Relaxed structures from a DFT study of gaseous CoHF2; name: difluorohydridocobalt

They can include metastable forms and fragments. An ion may have rearranged or come apart. Learned potentials proposed many of the starting structures.

The neutral form of CoHF2 (1 Co, 2 F and 1 H atoms, triplet), relaxed in ωB97X-D3(BJ):
4
pbc="F F F"
Co -0.078 -0.156 0.228
H 0.294 0.627 -0.931
F 1.481 -0.003 0.924
F -1.698 -0.468 -0.221

The cation of CoHF2 (1 Co, 2 F and 1 H atoms, charge +1, quartet), relaxed in ωB97X-D3(BJ):
4
pbc="F F F"
Co 0.582 -0.177 0.485
H -1.508 0.557 -1.243
F 1.958 -0.337 1.455
F -1.031 -0.043 -0.697

The anion of CoHF2 (1 Co, 2 F and 1 H atoms, charge -1, quartet), relaxed in ωB97X-D3(BJ):
4
pbc="F F F"
Co 0.018 0.022 -0.056
H 0.484 0.607 -1.511
F 1.238 -0.104 1.343
F -1.739 -0.525 0.225
